Relaxed surfaces of MoTa3Ni2 (Fmm2)

Miller indices refer to the conventional cell with roughly a = 4.8 Å, b = 8.7 Å, c = 8.6 Å. A slab's termination, or an adsorbate's site, needn't be the most stable one. Unless it was free, the lattice is the bulk crystal's, which may come from another functional.

A (001) slab (4 Mo, 8 Ni and 12 Ta atoms), relaxed in r2SCAN with the first 12 atoms held:
24
Lattice="4.8016 0 0 -2.4008 4.371 0 0 0 30.7923" pbc="T T F"
Mo 2.401 0 11.757
Ni -1.2 2.185 12.565
Ni 1.2 2.185 12.565
Ta 0 0 13.35
Ta 2.401 1.394 14.729
Ta 0 2.977 14.729
Mo 0 0 16.063
Ni -1.2 2.185 16.871
Ni 1.2 2.185 16.871
Ta 2.401 0 17.656
Ta 0 1.394 19.036
Ta 2.401 2.977 19.036
Mo 0 0 7.872
Ni -1.2 2.185 8.239
Ni 1.2 2.185 8.239
Ta 2.401 0 9.085
Ta 0 1.394 10.426
Ta 2.401 2.977 10.426
Mo 2.401 0 20.354
Ni -1.2 2.185 21.153
Ni 1.2 2.185 21.153
Ta 0 0 22.121
Ta 2.401 1.374 23.209
Ta 0 2.997 23.209

A (010) slab (4 Mo, 8 Ni and 12 Ta atoms), relaxed in r2SCAN with the first 12 atoms held:
24
Lattice="4.8016 0 0 -2.4008 4.3066 0 0 0 30.99" pbc="T T F"
Mo 2.401 1.39 11.821
Ta 0 2.983 11.821
Ta 0 0.056 13.215
Ni -1.2 2.198 14.006
Ni 1.2 2.198 14.006
Ta 2.401 0.056 14.798
Mo 0 1.39 16.192
Ta 2.401 2.983 16.192
Ta 2.401 0.056 17.586
Ni -1.2 2.198 18.377
Ni 1.2 2.198 18.377
Ta 0 0.056 19.169
Mo 0 1.321 7.635
Ta 2.401 2.979 7.578
Ta 2.401 0.058 8.621
Ni -1.206 2.199 9.665
Ni 1.206 2.199 9.665
Ta 0 0.056 10.393
Mo 2.401 1.35 20.573
Ta 0 2.944 20.574
Ta 0 0.027 21.905
Ni -1.189 2.203 22.798
Ni 1.189 2.203 22.798
Ta 2.401 0.076 23.283

A (131) slab (5 Mo, 10 Ni and 15 Ta atoms), relaxed in r2SCAN with the first 10 atoms held:
30
Lattice="4.9306 0 0 -1.4236 7.6604 0 0 0 25.6687" pbc="T T F"
Mo 0.045 0.216 10.815
Ni 2.504 3.723 11.04
Ni 1.335 2.001 12.236
Ta 3.774 5.517 12.454
Ta 1.218 7.483 12.786
Ta 3.81 2.448 12.889
Mo 1.214 4.432 13.208
Ni 0.166 0.279 13.433
Ni 2.504 6.217 14.629
Ta 1.436 2.073 14.847
Ni 2.599 1.296 7.511
Ta 0.039 4.657 7.862
Ta 0.104 1.719 8.12
Ta 2.329 6.73 8.093
Mo 2.341 3.679 8.508
Ni -0.125 7.154 8.509
Ni 3.676 5.459 9.845
Ta 2.591 1.293 10.031
Ta 0.054 3.247 10.408
Ta 1.203 5.901 10.498
Ta 3.825 4.012 15.19
Ta 0.046 6.662 15.263
Mo 3.823 1.01 15.641
Ni 1.35 4.464 15.823
Ni 0.223 2.797 17.167
Ta 2.572 6.264 17.174
Ta 1.422 0.534 17.551
Ta 2.706 3.138 17.578
Mo -0.006 5.393 17.759
Ni 3.862 0.977 18.188

A (113) slab (5 Mo, 10 Ni and 15 Ta atoms), relaxed in r2SCAN with the first 10 atoms held:
30
Lattice="4.9869 0 0 1.5195 7.6419 0 0 0 25.5728" pbc="T T F"
Ta 2.741 5.738 10.802
Ni 5.169 2.238 11.008
Ni 4.013 3.976 12.193
Ta 1.454 0.464 12.417
Mo 5.351 6.17 12.712
Ta 1.52 3.534 12.842
Ta 3.897 1.573 13.174
Ni 2.857 5.715 13.379
Ni 1.701 7.453 14.565
Ta 4.129 3.941 14.789
Ni 5.189 4.621 7.5
Ta 2.676 1.18 7.846
Ta 2.678 4.14 8.131
Mo 1.366 6.821 8.2
Ta 5.138 2.253 8.452
Ni 3.913 6.362 8.512
Ni 1.373 0.493 9.839
Ta 5.27 4.622 10.006
Mo 2.688 2.709 10.311
Ta 3.847 0.031 10.478
Mo 1.504 2.06 15.097
Ta 4.189 7.004 15.192
Ta 1.607 5.048 15.587
Ni 3.993 1.561 15.752
Ni 2.924 3.278 17.095
Ta 1.778 7.467 17.139
Mo 4.251 5.549 17.345
Ta 5.431 2.867 17.456
Ta 2.711 0.773 17.748
Ni 1.713 5.074 18.049

A (111) slab (4 Mo, 8 Ni and 12 Ta atoms), relaxed in r2SCAN with the first 10 atoms held:
24
Lattice="4.9306 0 0 1.169 4.848 0 0 0 28.8194" pbc="T T F"
Ni 5.097 4.088 11.569
Ta 5.198 1.499 11.913
Mo 2.637 0.927 13.105
Ni 3.928 3.181 13.46
Ta 1.472 3.892 13.807
Ta 5.234 1.558 15.013
Ni 2.759 2.274 15.35
Ta 4.029 4.532 15.695
Mo 1.468 3.961 16.886
Ni 1.59 1.367 17.241
Ta 3.96 0.691 7.604
Ni 1.478 1.025 7.764
Ta 2.615 3.321 8.228
Mo 4.917 2.74 9.329
Ni 0.167 0.127 9.658
Ta 2.627 0.842 10.03
Ta 2.652 3.351 11.228
Ta 4.065 2.099 17.592
Ta 4.065 4.627 18.841
Ni 0.414 0.472 19.122
Ta 1.71 2.757 19.469
Mo 3.996 2.162 20.541
Ni 5.245 4.414 21.047
Ta 1.581 0.421 21.229

A (011) slab (5 Mo, 10 Ni and 15 Ta atoms), relaxed in r2SCAN with the first 10 atoms held:
30
Lattice="4.8016 0 0 0 6.1361 0 0 0 29.1318" pbc="T T F"
Mo 0 0.884 12.451
Ta 2.401 5.091 12.479
Ta 2.401 2.003 13.585
Ta 0 3.964 13.59
Ni 1.2 6.031 14.56
Ni 3.601 6.031 14.56
Ta 0 1.978 15.546
Mo 2.401 3.907 15.518
Ta 2.401 0.85 16.657
Ta 0 5.025 16.653
Ta 2.401 2.125 7.746
Ta 0 4.115 7.72
Ni 1.211 0.005 8.371
Ni 3.59 0.005 8.371
Ta 0 2.046 9.413
Mo 2.401 4.037 9.356
Ta 2.401 0.955 10.527
Ta 0 5.113 10.518
Ni 1.2 3.013 11.495
Ni 3.602 3.013 11.495
Ni 1.192 2.919 17.622
Ni 3.61 2.919 17.622
Mo 0 0.8 18.623
Ta 2.401 4.985 18.63
Ta 2.401 1.852 19.675
Ta 0 3.907 19.743
Ni 1.213 5.929 20.785
Ni 3.589 5.929 20.785
Mo 2.401 3.751 21.301
Ta 0 1.825 21.416

A (012) slab (6 Mo, 12 Ni and 18 Ta atoms), relaxed in r2SCAN with the first 12 atoms held:
36
Lattice="4.8016 0 0 -2.4008 9.7452 0 0 0 25.2578" pbc="T T F"
Ta 0 6.502 11.313
Ta 0 3.221 11.392
Ni 1.2 0.914 11.653
Ni 3.601 0.914 11.653
Mo 2.401 8.342 11.894
Ta 2.401 5.081 12.013
Ta 2.401 2.581 13.245
Ta 0 9.046 13.323
Ni -1.2 6.738 13.585
Ni 1.2 6.738 13.585
Mo 0 4.421 13.826
Ta 0 1.16 13.945
Ta 2.401 4.586 7.61
Ta 2.401 1.495 7.666
Ni -1.205 8.825 7.771
Ni 1.205 8.825 7.771
Ta 0 3.193 8.153
Mo 0 6.53 8.216
Ta 0 0.73 9.364
Ta 2.401 7.148 9.452
Ni 1.201 4.834 9.754
Ni 3.601 4.834 9.754
Mo 2.401 2.53 9.981
Ta 0 9.02 10.014
Ta 2.401 5.127 15.25
Ta 2.401 8.387 15.256
Ni 1.194 2.83 15.485
Ni 3.608 2.83 15.485
Mo 2.401 0.519 15.703
Ta 0 6.955 15.905
Ta 0 1.17 17.074
Ta 0 4.477 17.101
Mo 2.401 6.248 17.477
Ni -1.198 8.655 17.461
Ni 1.198 8.655 17.461
Ta 2.401 2.934 17.623

A (100) slab (10 Mo, 20 Ni and 30 Ta atoms), relaxed in r2SCAN:
60
Lattice="8.6132 0 0 0 8.7419 0 0 0 26.904" pbc="T T F"
Ni 2.123 6.486 7.511
Ni 6.43 6.627 7.511
Ta 8.558 5.865 8.71
Ta 4.251 7.248 8.71
Ta 4.214 1.302 8.817
Ta 8.521 3.069 8.817
Ta 5.638 4.44 8.757
Ta 1.332 8.673 8.757
Mo 2.962 4.413 8.9
Mo 7.269 8.7 8.9
Ni 2.084 2.179 9.712
Ni 6.391 2.192 9.712
Ni 6.418 6.535 9.874
Ni 2.111 6.578 9.874
Ta 5.648 0.002 11.048
Ta 8.555 1.416 10.998
Ta 4.248 2.955 10.998
Ta 1.341 4.369 11.048
Mo 2.892 0.031 11.053
Mo 7.198 4.34 11.053
Ta 4.257 5.778 11.113
Ta 8.564 7.335 11.113
Ni 2.1 2.196 12.222
Ni 6.407 2.175 12.222
Ni 2.113 6.561 12.266
Ni 6.42 6.552 12.266
Ta 1.318 0.028 13.452
Mo 7.227 0.02 13.452
Ta 4.238 1.433 13.452
Ta 8.545 2.938 13.452
Ta 5.624 4.343 13.452
Mo 2.92 4.351 13.452
Ta 8.565 5.72 13.452
Ta 4.258 7.393 13.452
Ni 2.113 6.561 14.638
Ni 6.42 6.552 14.638
Ni 2.1 2.196 14.682
Ni 6.407 2.175 14.682
Ta 4.257 5.778 15.791
Ta 8.564 7.335 15.791
Mo 2.892 0.031 15.851
Ta 5.648 0.002 15.856
Ta 8.555 1.416 15.906
Ta 4.248 2.955 15.906
Mo 7.198 4.34 15.851
Ta 1.341 4.369 15.856
Ni 6.418 6.535 17.03
Ni 2.111 6.578 17.03
Ni 2.084 2.179 17.192
Ni 6.391 2.192 17.192
Mo 2.962 4.413 18.005
Mo 7.269 8.7 18.005
Ta 4.214 1.302 18.087
Ta 8.521 3.069 18.087
Ta 5.638 4.44 18.147
Ta 1.332 8.673 18.147
Ta 8.558 5.865 18.194
Ta 4.251 7.248 18.194
Ni 2.123 6.486 19.393
Ni 6.43 6.627 19.393

A (101) slab (5 Mo, 10 Ni and 15 Ta atoms), relaxed in r2SCAN with the first 8 atoms held:
30
Lattice="4.9306 0 0 0 8.7419 0 0 0 24.6091" pbc="T T F"
Mo 2.637 4.371 10.868
Ta 4.029 0 11.644
Ni 2.759 2.185 12.31
Ta 0.303 2.977 12.316
Ta 0.303 5.765 12.316
Ni 2.759 6.556 12.31
Mo 1.468 0 12.965
Ta 2.86 4.371 13.741
Ta 1.515 0 7.68
Ni 0.238 2.12 8.094
Ni 0.238 6.622 8.094
Ta 2.717 2.966 8.224
Ta 2.717 5.776 8.224
Mo 3.764 0 8.891
Ta 0.32 4.371 9.427
Ta 1.492 1.415 10.203
Ni 3.959 2.227 10.225
Ni 3.959 6.515 10.225
Ta 1.492 7.327 10.203
Ta 4.043 1.42 14.437
Ni 1.564 2.209 14.403
Ni 1.564 6.532 14.403
Ta 4.043 7.322 14.437
Mo 0.241 4.371 15.19
Ta 1.627 0 15.795
Ta 2.806 2.996 16.399
Ta 2.806 5.746 16.399
Ni 0.367 2.19 16.53
Ni 0.367 6.552 16.53
Mo 3.994 0 16.779

A (021) slab (6 Mo, 12 Ni and 18 Ta atoms), relaxed in r2SCAN with the first 12 atoms held:
36
Lattice="4.8016 0 0 -2.4008 9.6588 0 0 0 25.3655" pbc="T T F"
Mo 0 8.92 11.348
Ta 2.401 2.543 11.45
Ni 1.2 4.811 11.714
Ni 3.601 4.811 11.714
Ta 2.401 7.1 11.987
Ta 0 0.682 12.069
Mo 0 3.102 13.297
Ta 0 6.383 13.399
Ni -1.2 8.652 13.662
Ni 1.2 8.652 13.662
Ta 2.401 1.281 13.936
Ta 2.401 4.522 14.018
Mo 0 1.514 7.623
Ta 0 4.485 7.699
Ni -1.214 6.821 7.8
Ni 1.214 6.821 7.8
Ta 0 9.113 8.11
Ta 2.401 2.634 8.239
Mo 2.401 5.005 9.373
Ta 2.401 8.352 9.493
Ni 1.196 0.957 9.785
Ni 3.605 0.957 9.785
Ta 0 6.497 10.024
Ta 0 3.269 10.073
Ta 0 0.553 15.334
Mo 2.401 6.962 15.36
Ni 1.198 2.839 15.582
Ni 3.604 2.839 15.582
Ta 0 5.132 15.909
Ta 0 8.363 15.962
Mo 2.401 1.086 17.096
Ta 2.401 4.376 17.251
Ni -1.191 6.681 17.625
Ni 1.191 6.681 17.625
Ta 0 2.492 17.735
Ta 2.401 8.997 17.704

A (110) slab (5 Mo, 10 Ni and 15 Ta atoms), relaxed in r2SCAN:
30
Lattice="4.9869 0 0 0 8.6132 0 0 0 24.6592" pbc="T T F"
Ta 2.645 8.466 7.749
Ni 1.275 2.049 8.045
Ni 1.303 6.405 8.017
Ta 3.816 5.636 8.228
Mo 3.73 2.993 8.352
Ta 0.108 8.573 8.864
Ta 1.437 4.256 9.42
Ta 2.678 1.392 10.185
Ni 0.21 2.126 10.241
Ni 0.2 6.405 10.218
Mo 2.662 7.173 10.167
Ta 3.883 4.257 10.888
Ta 0.289 8.571 11.717
Ni 4.013 2.129 12.33
Mo 1.52 2.941 12.33
Ta 1.52 5.61 12.33
Ni 4.013 6.413 12.33
Ta 2.75 8.571 12.943
Ta 4.143 4.257 13.771
Ni 2.829 2.126 14.418
Ni 2.839 6.405 14.441
Ta 0.361 1.392 14.474
Mo 0.378 7.173 14.492
Ta 1.602 4.256 15.239
Ta 2.931 8.573 15.795
Mo 4.296 2.993 16.308
Ta 4.21 5.636 16.431
Ni 1.764 2.049 16.614
Ni 1.736 6.405 16.642
Ta 0.394 8.466 16.911

A (133) slab (12 Mo, 24 Ni and 36 Ta atoms), relaxed in r2SCAN with the first 26 atoms held:
72
Lattice="8.3918 0 0 3.9715 11.4486 0 0 0 26.1895" pbc="T T F"
Ni 6.084 2.334 11.213
Ni 3.874 8.058 11.213
Mo 3.258 5.544 11.624
Mo 9.44 11.268 11.624
Ta 8.772 5.631 11.728
Ta 6.562 11.355 11.728
Ni 8.144 3.129 12.154
Ni 5.934 8.854 12.154
Ta 6.003 4.535 12.591
Ta 3.793 10.26 12.591
Ta 3.943 2.531 12.672
Ta 10.125 8.255 12.672
Ni 1.813 3.925 13.095
Ni 7.995 9.649 13.095
Mo 1.198 1.41 13.506
Mo 7.379 7.135 13.506
Ta 6.711 1.498 13.609
Ta 4.501 7.222 13.609
Ni 3.874 4.72 14.036
Ni 10.055 10.445 14.036
Ta 3.943 0.402 14.472
Ta 10.125 6.127 14.472
Ta 8.064 4.122 14.554
Ta 5.854 9.846 14.554
Ni 5.934 5.516 14.976
Ni 12.116 11.24 14.976
Ni 10.112 10.73 7.526
Mo 3.179 2.765 8.134
Mo 9.435 8.362 8.133
Ta 9.019 2.428 8.203
Ta 6.821 8.191 8.196
Ni 6.004 5.712 8.421
Ni 12.214 11.413 8.353
Ta 6.172 1.479 8.874
Ta 3.915 7.166 8.867
Ta 8.06 10.81 8.912
Ta 1.921 5.079 8.952
Ni 1.987 0.68 9.283
Ni 8.17 6.406 9.274
Mo 7.606 3.941 9.78
Ta 4.607 4.074 9.813
Mo 5.389 9.662 9.783
Ta 10.815 9.797 9.821
Ni 4.024 1.548 10.252
Ni 10.205 7.262 10.306
Ta 8.21 0.928 10.746
Ta 1.875 2.937 10.749
Ta 5.993 6.65 10.737
Ta 8.063 8.669 10.739
Mo 5.371 2.991 15.441
Ta 2.447 3.065 15.471
Mo 3.177 8.719 15.453
Ta 8.635 8.804 15.463
Ni 1.784 0.59 15.91
Ni 7.98 6.314 15.916
Ta 7.988 2.019 16.38
Ta 3.777 5.673 16.416
Ta 5.817 7.774 16.418
Ta 9.97 11.384 16.424
Ni 3.888 1.256 16.909
Ni 10.055 7.018 16.887
Mo 9.472 4.506 17.19
Mo 7.163 10.152 17.156
Ta 6.501 4.701 17.295
Ta 4.335 10.401 17.295
Ni 5.95 2.189 17.909
Ni 3.731 7.909 17.866
Ta 3.76 3.51 17.99
Ta 9.901 9.225 18.004
Ta 1.745 1.714 18.124
Ta 7.888 7.445 18.109
Ni 8.047 3.056 18.642
